Relaxed structures from a DFT study of N on O's site in amorphous InGaZnO4 of low density (5.24 g/cm³)

They can include metastable forms and reference structures, such as a clean host or a free molecule. Learned potentials proposed many of the starting structures, and made any amorphous part.

A periodic cell (Ga24In24NO95Zn24, charge -1), relaxed in HSE06:
168
Lattice="13.4749 0 0 0 13.4749 0 0 0 13.4749" pbc="T T T"
O 8.38 3.584 0.048
In 7.147 5.424 0.168
O 9.346 12.293 0.213
O 2.75 5.549 0.257
Zn 11.941 5.923 0.361
O 5.552 7.194 0.431
O 10.917 1.341 0.501
O 1.26 8.765 0.514
O 13.414 0.072 0.795
O 11.731 4.012 0.754
O 10.377 6.846 0.765
Zn 10.457 8.729 0.954
O 2.846 0.422 1.109
In 1.29 6.816 1.166
O 8.744 9.49 1.423
In 9.749 2.894 1.467
Zn 0.265 10.07 1.462
O 1.296 3.946 1.8
Ga 1.305 13.016 1.852
Zn 11.944 0.689 2.019
Zn 8.84 12.954 1.96
O 7.769 5.595 2.061
O 11.997 9.432 2.055
O 12.968 6.363 2.219
Zn 4.864 6.946 2.168
Zn 9.63 5.905 2.306
O 1.437 11.277 2.324
O 5.027 4.996 2.442
O 7.224 11.791 2.355
O 8.937 1.27 2.486
In 12.825 4.046 2.588
O 2.818 6.8 2.583
In 3.066 4.489 2.835
Ga 3.377 0.918 2.885
Ga 8.323 10.374 2.923
O 10.338 4.139 3.011
O 12.495 12.752 3.312
O 12.2 2.046 3.377
O 9.644 11.629 3.443
O 1.804 0.183 3.509
O 3.575 2.587 3.539
In 11.864 7.739 3.48
O 4.944 0.252 3.568
In 6.695 4.826 3.626
In 11.676 10.929 3.627
Ga 6.18 12.406 3.705
O 10.045 6.893 3.872
O 6.719 2.873 4.06
O 5.034 7.447 4.069
Zn 8.186 1.692 4.187
Ga 3.148 7.2 4.373
O 5.462 10.873 4.409
O 7.961 9.395 4.452
In 1.395 11.746 4.46
Zn 5.132 2.053 4.616
O 13.085 4.316 4.645
O 10.941 9.339 4.587
O 0.016 10.216 4.609
O 2.866 5.36 4.797
In 11.007 3.308 4.854
In 12.484 0.483 5.041
O 7.446 13.23 4.954
O 7.716 5.673 5.225
In 6.114 8.766 5.188
O 12.921 7.346 5.262
N 2.383 8.523 5.307
Zn 9.22 12.238 5.318
O 9.374 2.295 5.537
Ga 9.469 6.251 5.523
Ga 0.592 8.775 5.614
Ga 9.463 9.286 5.598
Ga 12.617 5.662 5.872
O 2.891 11.842 5.909
O 10.772 13.147 5.933
O 10.849 5.127 5.958
Ga 4.549 11.183 5.951
O 0.475 12.889 6.034
O 12.205 2.119 6.281
Zn 0.354 3.15 6.287
Ga 3.164 4.602 6.403
O 5.442 1.483 6.506
Ga 6.709 0.162 6.638
O 4.991 4.391 6.598
O 9.624 7.783 6.562
O 2.299 2.96 6.699
O 4.779 9.523 6.651
O 9.293 10.761 6.678
O 6.782 7.753 7.012
O 5.73 12.136 7.042
In 10.054 1.201 7.127
In 6.765 5.575 7.109
Zn 2.896 8.659 7.119
O 0.011 4.846 7.233
O 0.858 9.159 7.449
In 1.854 12.653 7.542
Ga 5.56 2.922 7.643
O 8.128 0.383 7.752
O 7.24 3.5 7.831
O 2.653 5.584 7.9
O 8.748 5.699 7.944
Zn 8.631 7.606 8.19
Zn 5.599 8.639 8.238
Zn 10.045 10.943 8.386
Ga 2.643 2.405 8.456
O 10.149 2.831 8.538
Ga 8.782 4.046 8.693
Ga 1.02 5.072 8.72
O 3.699 8.247 8.808
O 3.544 11.703 8.806
Ga 5.363 11.747 8.811
O 2.233 0.693 8.903
O 10.353 0.127 9.109
O 4.362 2.82 9.059
O 5.976 5.975 9.062
In 0.079 9.857 9.092
O 0.695 11.866 9.239
In 3.991 6.267 9.332
O 1.431 3.401 9.415
O 6.041 10.124 9.393
O 11.665 10.72 9.47
Ga 8.332 13.224 9.515
Zn 12.308 12.776 9.553
O 12.689 1.2 9.66
O 0.243 6.311 9.731
O 6.401 12.941 9.713
Ga 10.987 1.802 9.797
O 8.709 8.601 9.788
O 8.792 11.444 9.78
Ga 7.666 10.078 10.229
Zn 0.63 2.049 10.55
O 8.337 4.275 10.45
In 2.533 12.412 10.466
Zn 3.643 9.071 10.607
Zn 7.009 5.718 10.663
O 3.346 5.149 10.906
O 13.39 8.939 11.022
Zn 5.718 0.442 11.146
O 8.414 0.604 11.198
In 4.564 3.465 11.202
O 4.988 7.848 11.22
Ga 0.633 6.995 11.296
O 2.577 10.488 11.349
O 10.511 2.212 11.511
O 6.126 2.202 11.556
In 11.804 10.372 11.607
In 8.161 2.676 11.689
O 2.248 7.8 11.658
Zn 9.134 8.072 11.652
O 11.822 12.582 11.682
O 4.008 13.326 11.714
O 1.369 0.115 11.841
O 7.443 9.816 12.042
O 7.825 6.804 12.127
O 0.203 2.866 12.209
O 5.762 4.972 12.152
Ga 1.387 9.473 12.299
In 10.102 0.191 12.4
O 3.092 2.623 12.48
In 4.083 6.447 12.474
Zn 6.392 8.272 12.509
O 10.323 9.348 12.487
Ga 13.416 12.75 12.652
Ga 2.914 0.837 12.79
Zn 11.91 2.724 12.82
O 0.129 6.115 12.837
O 0.044 10.892 12.867
In 1.57 3.985 13.151
Zn 8.604 10.614 13.319
